Relaxed surfaces of Nb7O10Ba2 (I4/mmm)

Miller indices refer to the conventional cell with roughly a = 4.2 Å, c = 30.1 Å. A slab's termination, or an adsorbate's site, needn't be the most stable one. Unless it was free, the lattice is the bulk crystal's, which may come from another functional.

A (001) slab (2 Ba, 7 Nb and 10 O atoms), relaxed in r2SCAN:
19
Lattice="4.1975 0 0 0 4.1975 0 0 0 28.3003" pbc="T T F"
O 0 0 7.939
Ba 2.099 2.099 8.069
O 2.099 0 9.91
O 0 2.099 9.91
Nb 0 0 9.992
Nb 2.099 0 12.019
Nb 0 2.099 12.019
O 2.099 2.099 12.086
Nb 0 0 14.15
O 2.099 0 14.15
O 0 2.099 14.15
O 2.099 2.099 16.215
Nb 2.099 0 16.281
Nb 0 2.099 16.281
Nb 0 0 18.309
O 2.099 0 18.391
O 0 2.099 18.391
Ba 2.099 2.099 20.231
O 0 0 20.361

A (100) slab (10 Ba, 35 Nb and 50 O atoms), relaxed in r2SCAN:
95
Lattice="4.1975 0 0 0 29.9434 0 0 0 24.1949" pbc="T T F"
O 2.099 0 7.513
O 2.099 4.181 7.793
O 2.099 25.763 7.793
Nb 0 0 7.929
O 2.099 10.789 7.927
O 0 12.856 7.896
O 2.099 14.972 7.911
O 0 17.087 7.896
O 2.099 19.154 7.927
Nb 2.099 2.102 7.966
Nb 0 4.203 8.019
Nb 2.099 12.855 8.006
Nb 2.099 17.088 8.006
Nb 0 25.74 8.019
Nb 2.099 27.842 7.966
Ba 0 8.917 8.055
Ba 0 21.027 8.055
O 0 6.211 8.174
O 0 23.732 8.174
Nb 0 2.112 9.934
O 2.099 8.727 9.879
Nb 0 12.857 9.943
Nb 2.099 14.972 9.936
Nb 0 17.086 9.943
O 2.099 21.216 9.879
Nb 0 27.831 9.934
O 0 0 9.966
O 2.099 2.039 9.988
O 0 4.197 9.995
Ba 2.099 6.131 9.992
O 0 10.752 10.031
Nb 2.099 10.882 9.965
Nb 2.099 19.062 9.965
O 0 19.191 10.031
Ba 2.099 23.813 9.992
O 0 25.746 9.995
O 2.099 27.904 9.988
O 0 14.972 10.052
Nb 0 0 12.097
O 2.099 0 12.097
Nb 2.099 2.122 12.097
Nb 0 4.14 12.097
O 2.099 4.215 12.097
O 0 6.238 12.097
Ba 0 8.904 12.097
O 2.099 10.741 12.097
O 0 12.906 12.097
Nb 2.099 12.854 12.097
O 2.099 14.972 12.097
O 0 17.038 12.097
Nb 2.099 17.09 12.097
O 2.099 19.202 12.097
Ba 0 21.039 12.097
O 0 23.705 12.097
O 2.099 25.728 12.097
Nb 0 25.804 12.097
Nb 2.099 27.822 12.097
O 0 14.972 14.143
O 0 0 14.229
O 2.099 2.039 14.207
O 0 4.197 14.2
Ba 2.099 6.131 14.203
O 0 10.752 14.164
Nb 2.099 10.882 14.23
Nb 2.099 19.062 14.23
O 0 19.191 14.164
Ba 2.099 23.813 14.203
O 0 25.746 14.2
O 2.099 27.904 14.207
Nb 0 2.112 14.261
O 2.099 8.727 14.316
Nb 0 12.857 14.252
Nb 2.099 14.972 14.259
Nb 0 17.086 14.252
O 2.099 21.216 14.316
Nb 0 27.831 14.261
O 0 6.211 16.021
O 0 23.732 16.021
Ba 0 8.917 16.14
Ba 0 21.027 16.14
Nb 2.099 2.102 16.229
Nb 0 4.203 16.176
Nb 2.099 12.855 16.189
Nb 2.099 17.088 16.189
Nb 0 25.74 16.176
Nb 2.099 27.842 16.229
Nb 0 0 16.266
O 2.099 10.789 16.268
O 0 12.856 16.299
O 2.099 14.972 16.284
O 0 17.087 16.299
O 2.099 19.154 16.268
O 2.099 4.181 16.402
O 2.099 25.763 16.402
O 2.099 0 16.682

A (101) slab (6 Ba, 21 Nb and 30 O atoms), relaxed in r2SCAN with the first 21 atoms held:
57
Lattice="4.1975 0 0 -2.0987 15.1181 0 0 0 27.9086" pbc="T T F"
Ba 2.099 5.181 11.695
O 2.099 7.763 12.057
O 0 9.768 12.338
Nb 2.099 9.846 12.349
Nb 0 11.84 12.628
O 0 13.953 12.924
Nb 2.099 13.953 12.924
Nb 2.099 0.947 13.221
Nb 0 2.941 13.5
O 2.099 3.019 13.511
O 0 5.024 13.792
Ba 0 7.606 14.154
O 2.099 9.477 14.416
Nb 2.099 11.548 14.707
O 0 11.62 14.717
O 2.099 13.661 15.003
O 2.099 0.584 15.289
Nb 0 0.656 15.299
O 0 2.728 15.589
Ba 2.099 4.599 15.852
O 2.099 7.18 16.214
O 0 10.607 7.905
O 2.099 8.582 8.192
Nb 2.099 10.46 8.268
O 0 14.653 8.316
Nb 0 12.551 8.558
Nb 2.099 14.56 8.763
Nb 2.099 1.493 9.123
O 2.099 3.561 9.199
Nb 0 3.528 9.443
Ba 0 7.992 9.733
O 0 5.449 9.909
O 2.099 10.139 10.238
Nb 2.099 12.191 10.463
O 0 12.261 10.554
O 2.099 14.276 10.799
Nb 0 1.237 11.054
O 2.099 1.156 11.112
O 0 3.278 11.413
O 0 9.197 16.454
Nb 2.099 9.301 16.522
Nb 0 11.253 16.857
O 0 13.368 17.029
Nb 2.099 13.347 17.165
Nb 2.099 0.325 17.44
O 2.099 2.421 17.647
Nb 0 2.3 17.664
O 0 4.444 18.126
Ba 0 7.182 18.236
O 2.099 8.915 18.526
Nb 2.099 10.971 18.757
O 0 10.953 18.874
O 2.099 13.058 19.164
Nb 0 0.024 19.338
O 2.099 0.058 19.47
O 0 2.065 19.727
Ba 2.099 3.612 19.946

A (114) slab (8 Ba, 28 Nb and 40 O atoms), relaxed in r2SCAN:
76
Lattice="5.9361 0 0 2.9681 16.1056 0 0 0 26.8364" pbc="T T F"
O 5.976 1.32 7.899
Nb 3.009 4.957 8.211
O 5.976 14.03 8.614
Nb 1.509 2.602 8.703
Nb 4.508 2.602 8.703
O 3.01 6.872 8.695
Ba 5.976 6.861 8.964
O 4.519 11.586 9.286
O 7.434 11.586 9.286
Nb 3.008 16.091 9.391
O 1.564 4.562 9.472
O 4.454 4.562 9.472
Ba 3.009 9.511 9.742
Nb 4.569 13.476 9.83
Nb 7.384 13.476 9.83
O 3.008 1.912 9.943
O 5.976 9.084 10.02
Nb 5.977 11.091 10.549
Nb 5.977 3.844 10.741
O 4.498 15.509 10.653
O 7.455 15.509 10.653
Nb 1.464 1.414 11.323
Nb 4.553 1.414 11.324
O 3.008 13.046 11.298
O 5.977 5.848 11.501
Ba 3.008 5.687 11.623
O 4.474 10.51 11.958
O 7.479 10.51 11.958
Nb 5.976 14.938 11.994
O 1.532 3.356 12.148
O 4.485 3.356 12.148
O 3.008 8.1 12.618
Ba 5.977 8.258 12.624
Nb 4.495 12.489 12.63
Nb 7.458 12.489 12.63
O 5.976 0.834 12.757
Nb 3.008 10.081 13.352
O 4.492 14.465 13.418
O 7.46 14.465 13.418
Nb 3.008 2.743 13.484
O 5.976 11.99 14.08
Nb 1.522 0.335 14.207
Nb 4.495 0.335 14.207
Ba 5.977 4.566 14.213
O 3.008 4.723 14.218
O 4.485 9.468 14.688
O 7.468 9.468 14.688
Nb 3.008 13.992 14.842
O 1.543 2.313 14.879
O 4.474 2.313 14.879
Ba 3.008 7.137 15.213
O 5.977 6.976 15.335
Nb 4.553 11.41 15.513
Nb 7.4 11.41 15.513
O 5.976 15.883 15.538
Nb 5.977 8.98 16.096
O 4.487 13.42 16.184
O 7.466 13.42 16.183
Nb 5.977 1.733 16.288
O 5.976 3.739 16.817
O 3.008 10.912 16.894
Nb 4.416 15.453 17.007
Nb 7.537 15.454 17.007
Ba 3.009 3.313 17.094
O 1.564 8.261 17.365
O 4.454 8.261 17.365
Nb 5.976 12.839 17.445
O 1.498 1.238 17.55
O 4.519 1.238 17.55
Ba 5.976 5.963 17.872
O 3.01 5.952 18.141
Nb 4.508 10.221 18.134
Nb 7.445 10.222 18.133
O 3.008 14.9 18.222
Nb 3.009 7.867 18.626
O 5.976 11.504 18.938

A (116) slab (8 Ba, 28 Nb and 40 O atoms), relaxed in r2SCAN:
76
Lattice="5.9361 0 0 0 17.4194 0 0 0 26.004" pbc="T T F"
O 0.04 1.53 8.054
O 3.008 15.544 8.204
O 1.548 13.044 8.458
O 4.468 13.043 8.458
Ba 0.04 10.953 8.561
O 3.008 10.52 8.805
Nb 3.008 5.011 8.886
Nb 1.515 2.658 9.055
Nb 4.501 2.658 9.054
Nb 1.578 14.834 9.306
Nb 4.437 14.835 9.306
Nb 0.04 17.398 9.311
Nb 3.008 12.289 9.563
O 3.008 6.779 9.795
Ba 0.041 6.725 9.927
O 1.567 4.442 10.135
O 4.451 4.442 10.134
O 3.008 1.778 10.184
O 1.522 16.648 10.486
O 4.494 16.648 10.486
O 0.04 14.116 10.674
O 1.492 11.511 10.874
O 4.524 11.511 10.875
O 0.041 8.987 11.068
Ba 3.008 9.157 11.065
Nb 0.04 3.563 11.282
Nb 1.472 1.093 11.491
Nb 4.544 1.093 11.49
Nb 3.007 15.845 11.691
Nb 1.515 13.332 11.899
Nb 4.501 13.332 11.899
Nb 0.04 10.836 12.184
O 0.04 5.443 12.299
Ba 3.008 5.208 12.371
O 1.522 2.874 12.618
O 4.493 2.874 12.617
O 0.04 0.274 12.782
O 1.524 15.144 13.002
O 4.492 15.144 13.002
O 3.008 12.594 13.222
O 1.525 9.994 13.387
O 4.49 9.994 13.386
Ba 0.04 7.66 13.633
O 3.009 7.425 13.705
Nb 3.008 2.032 13.82
Nb 1.533 16.956 14.105
Nb 4.483 16.955 14.105
Nb 0.039 14.443 14.313
Nb 1.576 11.775 14.514
Nb 4.44 11.775 14.513
Nb 3.008 9.305 14.722
Ba 0.04 3.711 14.939
O 3.009 3.881 14.936
O 1.556 1.357 15.129
O 4.46 1.357 15.13
O 3.008 16.171 15.33
O 1.526 13.64 15.518
O 4.49 13.639 15.518
O 0.04 11.089 15.82
O 1.483 8.426 15.87
O 4.535 8.426 15.869
Ba 3.009 6.143 16.077
O 0.04 6.089 16.209
Nb 0.04 0.578 16.441
Nb 3.008 12.889 16.693
Nb 1.469 15.453 16.698
Nb 4.546 15.453 16.698
Nb 1.532 10.21 16.95
Nb 4.483 10.21 16.949
Nb 0.04 7.857 17.118
O 0.04 2.348 17.199
Ba 3.008 1.915 17.443
O 1.5 17.244 17.546
O 4.516 17.243 17.546
O 0.04 14.744 17.8
O 3.008 11.337 17.95

A (112) slab (8 Ba, 28 Nb and 40 O atoms), relaxed in r2SCAN with the first 31 atoms held:
76
Lattice="5.9361 0 0 0 15.263 0 0 0 28.2471" pbc="T T F"
Nb 0 2.913 12.019
Nb 1.484 11.727 12.253
Nb 4.452 11.727 12.253
Ba 2.968 4.844 12.401
O 0 4.976 12.428
O 1.484 13.82 12.668
O 4.452 13.82 12.668
O 2.968 7.401 12.908
Ba 0 7.534 12.935
Nb 1.484 0.65 13.083
Nb 4.452 0.65 13.083
Nb 2.968 9.464 13.317
O 1.484 2.702 13.49
O 4.452 2.702 13.49
O 0 11.51 13.723
Nb 2.968 13.532 14.124
O 0 0.29 14.524
O 1.484 9.098 14.758
O 4.452 9.098 14.758
Nb 2.968 2.336 14.93
Nb 1.484 11.15 15.164
Nb 4.452 11.15 15.164
Ba 0 4.266 15.313
O 2.968 4.399 15.339
O 1.484 13.243 15.579
O 4.452 13.243 15.579
O 0 6.824 15.82
Ba 2.968 6.956 15.846
Nb 1.484 0.073 15.994
Nb 4.452 0.073 15.994
Nb 0 8.887 16.229
O 0 12.563 7.999
Nb 2.968 14.922 8.471
O 1.474 10.276 9.092
O 4.462 10.276 9.092
Nb 2.968 3.338 9.212
O 2.968 5.33 9.324
Nb 1.407 12.242 9.294
Nb 4.529 12.242 9.294
Ba 0 5.469 9.617
O 1.471 14.422 9.694
O 4.465 14.422 9.694
Ba 2.968 8.282 9.889
Nb 1.529 1.191 10.185
Nb 4.407 1.191 10.185
O 0 7.898 10.2
Nb 0 10 10.388
O 1.476 3.267 10.56
O 4.46 3.267 10.56
O 2.968 12.08 10.816
Nb 0 14.051 11.171
O 2.968 0.874 11.644
O 1.499 9.671 11.883
O 4.437 9.671 11.883
O 1.498 2.129 16.354
O 4.438 2.129 16.354
O 2.968 10.9 16.611
Nb 0 12.991 17.063
O 2.968 14.983 17.418
O 1.489 8.523 17.641
O 4.447 8.523 17.641
Nb 0 1.773 17.874
O 0 3.917 18.069
Nb 1.519 10.727 18.095
Nb 4.418 10.727 18.095
Ba 2.968 3.447 18.407
O 1.459 12.639 18.508
O 4.478 12.639 18.508
Ba 0 6.283 18.691
Nb 2.968 8.354 18.881
Nb 1.369 14.771 18.894
Nb 4.567 14.771 18.894
O 1.479 1.489 19.146
O 4.457 1.489 19.146
O 2.968 6.446 19.145
O 0 14.476 20.211
